Relaxed structures from a DFT study of Zn at the Σ9 (221)[1-10] symmetric tilt grain boundary in fcc Cu

They can include metastable forms and reference structures, such as a clean host or a free molecule. Learned potentials proposed many of the starting structures, and made any amorphous part.

A bicrystal and its third vector (Cu159Zn), relaxed in r2SCAN:
160
Lattice="5.0567 7.5851 0.0028 -5.0567 7.5851 0.0029 -0.0002 0.0091 24.3559" pbc="T T T"
Cu 0.018 0.87 0.544
Cu -2.51 8.455 0.543
Cu 0.019 8.455 0.543
Cu 2.547 8.455 0.544
Cu -1.246 2.918 1.048
Cu 1.282 2.918 1.049
Cu -1.246 10.502 1.048
Cu 1.282 10.503 1.049
Cu -2.51 5.088 1.556
Cu 0.018 5.088 1.559
Cu 2.547 5.088 1.556
Cu 0.019 12.674 1.559
Cu -3.774 7.144 2.214
Cu -1.246 7.143 2.213
Cu 1.282 7.144 2.217
Cu 3.811 7.144 2.214
Cu 0.018 1.676 2.86
Cu -2.511 9.261 2.858
Cu 0.018 9.261 2.858
Cu 2.546 9.261 2.86
Cu -1.247 3.808 3.384
Cu 1.281 3.808 3.385
Cu -1.247 11.394 3.383
Cu 1.282 11.393 3.385
Cu -2.511 5.9 3.984
Cu 0.017 5.9 3.987
Cu 2.545 5.901 3.983
Cu 0.017 13.486 3.986
Cu -3.776 7.991 4.622
Cu -1.248 7.992 4.618
Cu 1.28 7.991 4.619
Cu 3.809 7.992 4.619
Cu 0.016 2.534 5.192
Cu -2.512 10.119 5.187
Cu 0.016 10.119 5.187
Cu 2.545 10.119 5.192
Cu -1.249 4.643 5.772
Cu 1.279 4.643 5.771
Cu -1.249 12.227 5.769
Cu 1.28 12.228 5.771
Cu -2.513 6.729 6.395
Cu 0.014 6.729 6.398
Cu 2.543 6.729 6.394
Cu 0.015 14.314 6.397
Cu -3.776 8.837 6.981
Cu -1.25 8.835 6.978
Cu 1.277 8.838 6.978
Cu 3.807 8.836 6.982
Cu -2.515 10.962 7.545
Cu 0.014 10.962 7.545
Cu 0.014 3.379 7.552
Cu 2.543 10.965 7.552
Cu -1.251 5.473 8.183
Cu 1.275 5.473 8.181
Cu -1.251 13.055 8.176
Cu 1.281 13.058 8.181
Cu -5.037 7.568 8.781
Cu -2.513 7.564 8.786
Cu 0.012 7.564 8.789
Cu 2.536 7.568 8.781
Cu -1.251 2.109 9.313
Cu 1.276 2.109 9.313
Cu -1.251 9.694 9.31
Cu 1.279 9.694 9.313
Cu -2.513 4.227 9.949
Cu 2.532 4.213 9.934
Cu 0.021 11.799 9.937
Cu 0.009 4.227 9.951
Cu -3.768 6.283 10.619
Cu -1.252 6.284 10.618
Cu 1.265 6.283 10.622
Zn 3.805 6.259 10.639
Cu 0.019 0.882 11.135
Cu -2.514 8.462 11.126
Cu 0.01 8.462 11.126
Cu 2.533 8.467 11.135
Cu -1.252 2.928 11.631
Cu 1.278 2.931 11.632
Cu -1.252 10.517 11.631
Cu 1.274 10.516 11.632
Cu -2.511 6.725 12.727
Cu 0.009 6.725 12.73
Cu 2.53 6.727 12.74
Cu 0.025 14.312 12.743
Cu -1.251 4.671 13.229
Cu 1.274 4.671 13.235
Cu -1.251 12.256 13.244
Cu 1.281 12.256 13.235
Cu 0.013 2.498 13.738
Cu -2.515 10.088 13.74
Cu 0.012 10.088 13.74
Cu 2.541 10.083 13.738
Cu -3.775 8.035 14.412
Cu -1.251 8.034 14.407
Cu 1.274 8.035 14.41
Cu 3.806 8.032 14.409
Cu -2.514 5.915 15.042
Cu 0.013 5.915 15.045
Cu 2.541 5.914 15.047
Cu 0.014 13.499 15.05
Cu -1.25 3.781 15.565
Cu 1.277 3.781 15.569
Cu -1.25 11.366 15.574
Cu 1.279 11.366 15.569
Cu 0.014 1.691 16.174
Cu -2.514 9.277 16.176
Cu 0.014 9.277 16.176
Cu 2.543 9.277 16.174
Cu -3.778 7.185 16.804
Cu -1.25 7.185 16.803
Cu 1.279 7.185 16.807
Cu 3.807 7.185 16.806
Cu -2.513 5.057 17.373
Cu 0.015 5.057 17.375
Cu 2.543 5.056 17.375
Cu 0.015 12.641 17.378
Cu -1.249 2.95 17.955
Cu 1.279 2.95 17.959
Cu -1.249 10.535 17.96
Cu 1.28 10.535 17.959
Cu 0.016 0.864 18.585
Cu -2.513 8.449 18.584
Cu 0.016 8.449 18.584
Cu 2.544 8.45 18.585
Cu -3.777 6.341 19.162
Cu -1.248 6.341 19.162
Cu 1.28 6.341 19.165
Cu 3.809 6.341 19.163
Cu -2.512 4.214 19.733
Cu 0.016 4.214 19.736
Cu 2.545 4.214 19.735
Cu 0.016 11.799 19.737
Cu -1.247 2.123 20.366
Cu 1.281 2.123 20.369
Cu -1.247 9.708 20.368
Cu 1.281 9.708 20.369
Cu -5.04 7.616 20.973
Cu -2.511 7.616 20.97
Cu 0.017 7.616 20.97
Cu 2.545 7.616 20.97
Cu -1.247 5.484 21.493
Cu 1.282 5.484 21.496
Cu -1.247 13.07 21.496
Cu 1.282 13.07 21.496
Cu 0.018 3.367 22.138
Cu -2.51 10.953 22.138
Cu 0.018 10.953 22.139
Cu 2.546 10.952 22.138
Cu -3.774 8.897 22.798
Cu -1.246 8.897 22.795
Cu 1.282 8.897 22.795
Cu 3.811 8.897 22.796
Cu -2.51 6.727 23.304
Cu 0.018 6.727 23.307
Cu 2.547 6.727 23.304
Cu 0.019 14.313 23.307
Cu -1.245 4.679 23.808
Cu 1.283 4.679 23.811
Cu -1.245 12.265 23.811
Cu 1.283 12.265 23.811

A bicrystal and its third vector (Cu79Zn), relaxed in r2SCAN:
80
Lattice="5.0567 0 -0.0002 2.5284 7.5851 0.0056 -0.0009 0.0184 24.3712" pbc="T T T"
Cu 2.534 0.872 0.543
Cu 5.062 0.873 0.543
Cu 1.269 2.92 1.048
Cu 3.798 2.92 1.049
Cu 2.534 5.091 1.558
Cu 5.063 5.091 1.558
Cu 3.798 7.147 2.216
Cu 6.327 7.146 2.215
Cu 2.534 1.679 2.858
Cu 5.063 1.679 2.858
Cu 1.27 3.812 3.385
Cu 3.798 3.812 3.384
Cu 2.534 5.904 3.985
Cu 5.063 5.904 3.985
Cu 1.27 0.41 4.618
Cu 3.798 0.41 4.617
Cu 2.535 2.537 5.187
Cu 5.061 2.537 5.187
Cu 3.798 4.648 5.77
Cu 6.326 4.646 5.77
Cu 2.533 6.735 6.396
Cu 5.063 6.735 6.396
Cu 1.269 1.258 6.977
Cu 3.798 1.255 6.981
Cu 2.534 3.383 7.546
Cu 5.062 3.383 7.546
Cu 3.797 5.48 8.18
Cu 6.326 5.479 8.178
Cu 2.538 7.576 8.787
Cu 5.056 7.576 8.787
Cu 1.268 2.118 9.315
Cu 3.797 2.111 9.315
Cu 2.539 4.221 9.937
Cu 5.055 4.221 9.937
Cu 3.797 6.289 10.634
Zn 6.325 6.269 10.647
Cu 2.525 0.898 11.139
Cu 5.067 0.898 11.139
Cu 3.797 2.946 11.639
Cu 1.268 2.958 11.641
Cu 2.54 6.751 12.758
Cu 5.053 6.751 12.758
Cu 3.797 4.689 13.246
Cu 6.325 4.69 13.261
Cu 2.533 2.518 13.75
Cu 5.061 2.518 13.749
Cu 1.268 0.472 14.432
Cu 3.797 0.469 14.428
Cu 2.533 5.934 15.065
Cu 5.061 5.934 15.065
Cu 1.268 3.798 15.587
Cu 3.797 3.8 15.582
Cu 2.533 1.713 16.193
Cu 5.06 1.713 16.193
Cu 3.797 7.205 16.824
Cu 6.325 7.205 16.825
Cu 2.532 5.076 17.392
Cu 5.061 5.075 17.392
Cu 1.268 2.97 17.976
Cu 3.796 2.97 17.975
Cu 2.532 0.884 18.601
Cu 5.061 0.884 18.601
Cu 3.796 6.361 19.181
Cu 6.325 6.36 19.182
Cu 2.533 4.234 19.753
Cu 5.061 4.234 19.753
Cu 1.268 2.143 20.385
Cu 3.797 2.143 20.384
Cu 2.532 0.051 20.986
Cu 5.061 0.051 20.986
Cu 3.797 5.504 21.512
Cu 6.325 5.504 21.512
Cu 2.533 3.387 22.154
Cu 5.061 3.387 22.154
Cu 1.269 1.331 22.81
Cu 3.797 1.331 22.81
Cu 2.534 6.747 23.323
Cu 5.062 6.747 23.322
Cu 3.798 4.7 23.826
Cu 6.326 4.7 23.825

A bicrystal and its third vector (Cu39Zn), relaxed in r2SCAN:
40
Lattice="2.5284 0 -0.0001 0 7.5851 0.0037 -0.0009 0.0119 24.4224" pbc="T T T"
Cu 0.007 0.87 0.541
Cu 1.271 2.917 1.046
Cu 0.008 5.088 1.556
Cu 1.272 7.142 2.213
Cu 0.008 1.674 2.854
Cu 1.272 3.808 3.382
Cu 0.008 5.899 3.985
Cu 1.272 0.405 4.616
Cu 0.008 2.531 5.186
Cu 1.272 4.639 5.77
Cu 0.007 6.727 6.396
Cu 1.272 1.248 6.979
Cu 0.008 3.369 7.545
Cu 1.271 5.471 8.176
Cu 0.007 7.571 8.791
Cu 1.271 2.103 9.326
Cu 0.006 4.204 9.932
Zn 1.269 6.257 10.682
Cu 0.005 0.907 11.165
Cu 1.27 2.965 11.659
Cu 0.004 6.763 12.806
Cu 1.269 4.685 13.3
Cu 0.005 2.503 13.77
Cu 1.269 0.468 14.484
Cu 0.006 5.928 15.11
Cu 1.27 3.785 15.622
Cu 0.006 1.705 16.242
Cu 1.27 7.195 16.874
Cu 0.006 5.064 17.435
Cu 1.27 2.962 18.021
Cu 0.006 0.877 18.648
Cu 1.27 6.353 19.227
Cu 0.006 4.228 19.797
Cu 1.27 2.137 20.431
Cu 0.006 0.045 21.033
Cu 1.27 5.495 21.559
Cu 0.006 3.379 22.2
Cu 1.27 1.325 22.862
Cu 0.007 6.735 23.37
Cu 1.271 4.688 23.875
